Relaxed surfaces of LiO2SiTi2 (P63/mmc)

Miller indices refer to the conventional cell with roughly a = 3.0 Å, c = 17.4 Å. A slab's termination, or an adsorbate's site, needn't be the most stable one. Unless it was free, the lattice is the bulk crystal's, which may come from another functional.

A (0001) slab (4 Li, 8 O, 4 Si and 8 Ti atoms), relaxed in RPBE:
24
Lattice="2.9371 0 0 0 5.0872 0 0 0 32.9045" pbc="T T F"
Li 0 0.036 7.768
O 1.469 4.296 8.628
O 0 1.647 8.754
Ti 0 3.365 9.822
Ti 1.469 0.874 9.92
Si 1.469 2.578 11.897
Si 0 5.051 11.903
Ti 1.469 0.852 13.908
Ti 0 3.389 13.942
O 0 1.694 15.113
O 1.469 4.242 15.115
Li 0 0.009 16.445
Li 1.469 2.534 16.459
O 1.469 0.849 17.792
O 0 3.389 17.79
Ti 0 1.691 18.997
Ti 1.469 4.241 18.963
Si 1.469 2.58 21.001
Si 0 5.053 21.007
Ti 0 1.669 22.984
Ti 1.469 4.266 23.082
O 1.469 0.897 24.15
O 0 3.335 24.276
Li 1.469 2.508 25.137

A (0001) slab with H added as an adsorbate (1 H, 16 Li, 32 O, 16 Si and 32 Ti atoms), relaxed in RPBE with the first 52 atoms held:
97
Lattice="5.8742 5.0872 0 -5.8742 5.0872 0 0 0 32.9045" pbc="T T F"
Li 0 0.036 6.518
Li -2.937 5.123 6.518
Li 0 5.123 6.518
Li 2.937 5.123 6.518
O -4.406 4.296 7.378
O -1.469 4.296 7.378
O 1.469 4.296 7.378
O 4.406 4.296 7.378
O 0 1.647 7.504
O -2.937 6.734 7.504
O 0 6.734 7.504
O 2.937 6.734 7.504
Ti -2.937 3.365 8.572
Ti 0 3.365 8.572
Ti 2.937 3.365 8.572
Ti 0 8.452 8.572
Ti -4.406 5.961 8.67
Ti -1.469 5.961 8.67
Ti 1.469 5.961 8.67
Ti 4.406 5.961 8.67
Si -1.469 2.578 10.647
Si 1.469 2.578 10.647
Si -1.469 7.665 10.647
Si 1.469 7.665 10.647
Si -2.937 5.051 10.653
Si 0 5.051 10.653
Si 2.937 5.051 10.653
Si 0 10.138 10.653
Ti -2.937 3.389 12.692
Ti 0 3.389 12.692
Ti 2.937 3.389 12.692
Ti -4.406 5.94 12.658
Ti -1.469 5.94 12.658
Ti 1.469 5.94 12.658
Ti 4.406 5.94 12.658
Ti 0 8.476 12.692
O 0 1.694 13.863
O -4.406 4.242 13.865
O -1.469 4.242 13.865
O 1.469 4.242 13.865
O 4.406 4.242 13.865
O -2.937 6.781 13.863
O 0 6.781 13.863
O 2.937 6.781 13.863
Li 0 0.009 15.195
Li -1.469 2.534 15.209
Li 1.469 2.534 15.209
Li -2.937 5.096 15.195
Li 0 5.096 15.195
Li 2.937 5.096 15.195
Li -1.469 7.622 15.209
Li 1.469 7.622 15.209
O -2.936 3.389 16.542
O 0 3.389 16.546
O 2.936 3.389 16.542
O -4.408 5.936 16.544
O -1.468 5.937 16.542
O 1.468 5.937 16.542
O 4.408 5.936 16.544
O 0 8.476 16.546
Ti -4.405 4.24 17.714
Ti -1.469 4.244 17.711
Ti 1.469 4.244 17.711
Ti 4.405 4.24 17.714
Ti -2.937 6.778 17.738
Ti 2.937 6.778 17.738
Ti 0 1.691 17.751
Ti 0 6.779 17.753
Si -1.486 2.592 19.747
Si 1.486 2.592 19.747
Si 0 5.04 19.762
Si -2.947 5.064 19.761
Si 2.947 5.064 19.761
Si -1.477 7.656 19.755
Si 1.477 7.656 19.755
Si 0 10.119 19.755
Ti 0 1.684 21.711
Ti 0 6.755 21.739
Ti -4.408 4.26 21.843
Ti -1.479 4.262 21.847
Ti 1.479 4.262 21.847
Ti 4.408 4.26 21.843
Ti -2.947 6.769 21.761
Ti 2.947 6.769 21.761
O -4.421 5.984 22.844
O 4.421 5.984 22.844
O 0 3.335 22.892
O -1.474 5.989 22.887
O 1.474 5.989 22.887
O -2.931 3.324 23.002
O 2.931 3.324 23.002
O 0 8.405 23.02
Li -1.497 7.598 23.955
Li 1.497 7.598 23.955
Li -1.248 2.425 24.195
Li 1.248 2.425 24.195
H 0 2.27 25.502

A (0001) slab with H added as an adsorbate (1 H, 16 Li, 32 O, 16 Si and 32 Ti atoms), relaxed in RPBE with the first 52 atoms held:
97
Lattice="5.8742 5.0872 0 -5.8742 5.0872 0 0 0 32.9045" pbc="T T F"
Li 0 0.036 6.518
Li -2.937 5.123 6.518
Li 0 5.123 6.518
Li 2.937 5.123 6.518
O -4.406 4.296 7.378
O -1.469 4.296 7.378
O 1.469 4.296 7.378
O 4.406 4.296 7.378
O 0 1.647 7.504
O -2.937 6.734 7.504
O 0 6.734 7.504
O 2.937 6.734 7.504
Ti -2.937 3.365 8.572
Ti 0 3.365 8.572
Ti 2.937 3.365 8.572
Ti 0 8.452 8.572
Ti -4.406 5.961 8.67
Ti -1.469 5.961 8.67
Ti 1.469 5.961 8.67
Ti 4.406 5.961 8.67
Si -1.469 2.578 10.647
Si 1.469 2.578 10.647
Si -1.469 7.665 10.647
Si 1.469 7.665 10.647
Si -2.937 5.051 10.653
Si 0 5.051 10.653
Si 2.937 5.051 10.653
Si 0 10.138 10.653
Ti -2.937 3.389 12.692
Ti 0 3.389 12.692
Ti 2.937 3.389 12.692
Ti -4.406 5.94 12.658
Ti -1.469 5.94 12.658
Ti 1.469 5.94 12.658
Ti 4.406 5.94 12.658
Ti 0 8.476 12.692
O 0 1.694 13.863
O -4.406 4.242 13.865
O -1.469 4.242 13.865
O 1.469 4.242 13.865
O 4.406 4.242 13.865
O -2.937 6.781 13.863
O 0 6.781 13.863
O 2.937 6.781 13.863
Li 0 0.009 15.195
Li -1.469 2.534 15.209
Li 1.469 2.534 15.209
Li -2.937 5.096 15.195
Li 0 5.096 15.195
Li 2.937 5.096 15.195
Li -1.469 7.622 15.209
Li 1.469 7.622 15.209
O -2.937 3.39 16.543
O 0.001 3.389 16.546
O 2.936 3.389 16.546
O -4.406 5.936 16.544
O -1.469 5.936 16.543
O 1.469 5.937 16.541
O 4.406 5.936 16.543
O -0.001 8.477 16.543
Ti -0.002 1.691 17.747
Ti -4.406 4.238 17.712
Ti -1.469 4.242 17.712
Ti 1.469 4.247 17.713
Ti 4.406 4.242 17.712
Ti -2.936 6.778 17.747
Ti 0.001 6.779 17.744
Ti 2.936 6.779 17.744
Si 1.469 2.595 19.743
Si -1.479 2.584 19.751
Si -2.945 5.042 19.758
Si -0.012 5.058 19.762
Si 2.949 5.058 19.762
Si 1.469 7.648 19.757
Si -1.458 7.671 19.751
Si 0.008 10.129 19.758
Ti 0.005 1.682 21.725
Ti -2.942 6.769 21.725
Ti -1.476 4.264 21.847
Ti 1.469 4.265 21.829
Ti 4.413 4.264 21.847
Ti -0.008 6.761 21.761
Ti 2.945 6.761 21.761
Ti -4.406 4.255 21.853
O -4.406 5.983 22.818
O -0.001 3.332 22.943
O 2.938 3.332 22.943
O -1.486 5.992 22.877
O 1.469 5.988 22.885
O 4.423 5.992 22.877
O -2.924 3.314 23.027
O -0.013 8.401 23.027
Li 1.469 7.593 23.974
Li -1.327 2.482 24.057
Li 1.469 2.516 24.104
Li -1.61 7.569 24.057
H 1.469 2.337 25.797

A (0001) slab (16 Li, 32 O, 16 Si and 32 Ti atoms), relaxed in RPBE with the first 52 atoms held:
96
Lattice="5.8742 5.0872 0 -5.8742 5.0872 0 0 0 32.9045" pbc="T T F"
Li 0 0.036 6.518
Li -2.937 5.123 6.518
Li 0 5.123 6.518
Li 2.937 5.123 6.518
O -4.406 4.296 7.378
O -1.469 4.296 7.378
O 1.469 4.296 7.378
O 4.406 4.296 7.378
O 0 1.647 7.504
O -2.937 6.734 7.504
O 0 6.734 7.504
O 2.937 6.734 7.504
Ti -2.937 3.365 8.572
Ti 0 3.365 8.572
Ti 2.937 3.365 8.572
Ti 0 8.452 8.572
Ti -4.406 5.961 8.67
Ti -1.469 5.961 8.67
Ti 1.469 5.961 8.67
Ti 4.406 5.961 8.67
Si -1.469 2.578 10.647
Si 1.469 2.578 10.647
Si -1.469 7.665 10.647
Si 1.469 7.665 10.647
Si -2.937 5.051 10.653
Si 0 5.051 10.653
Si 2.937 5.051 10.653
Si 0 10.138 10.653
Ti -2.937 3.389 12.692
Ti 0 3.389 12.692
Ti 2.937 3.389 12.692
Ti -4.406 5.94 12.658
Ti -1.469 5.94 12.658
Ti 1.469 5.94 12.658
Ti 4.406 5.94 12.658
Ti 0 8.476 12.692
O 0 1.694 13.863
O -4.406 4.242 13.865
O -1.469 4.242 13.865
O 1.469 4.242 13.865
O 4.406 4.242 13.865
O -2.937 6.781 13.863
O 0 6.781 13.863
O 2.937 6.781 13.863
Li 0 0.009 15.195
Li -1.469 2.534 15.209
Li 1.469 2.534 15.209
Li -2.937 5.096 15.195
Li 0 5.096 15.195
Li 2.937 5.096 15.195
Li -1.469 7.622 15.209
Li 1.469 7.622 15.209
O -2.937 3.388 16.54
O 0 3.388 16.54
O 2.937 3.388 16.54
O -4.406 5.936 16.542
O -1.469 5.936 16.542
O 1.469 5.936 16.542
O 4.406 5.936 16.542
O 0 8.475 16.54
Ti 0 1.691 17.747
Ti -4.406 4.241 17.712
Ti -1.469 4.241 17.712
Ti 1.469 4.241 17.712
Ti 4.406 4.241 17.712
Ti -2.937 6.778 17.747
Ti 0 6.778 17.747
Ti 2.937 6.778 17.747
Si -1.469 2.58 19.751
Si 1.469 2.58 19.751
Si -2.937 5.051 19.757
Si 0 5.05 19.757
Si 2.937 5.051 19.757
Si -1.469 7.667 19.751
Si 1.469 7.667 19.751
Si 0 10.138 19.757
Ti 0 1.67 21.732
Ti -2.937 6.758 21.733
Ti 0 6.758 21.732
Ti 2.937 6.758 21.733
Ti -4.406 4.266 21.832
Ti -1.469 4.266 21.832
Ti 1.469 4.266 21.832
Ti 4.406 4.266 21.832
O -4.406 5.983 22.9
O -1.468 5.983 22.9
O 1.468 5.983 22.9
O 4.406 5.983 22.9
O -2.937 3.335 23.025
O 0 3.335 23.025
O 2.937 3.335 23.025
O 0 8.422 23.025
Li -1.468 2.507 23.886
Li 1.468 2.507 23.886
Li -1.468 7.594 23.886
Li 1.468 7.594 23.886
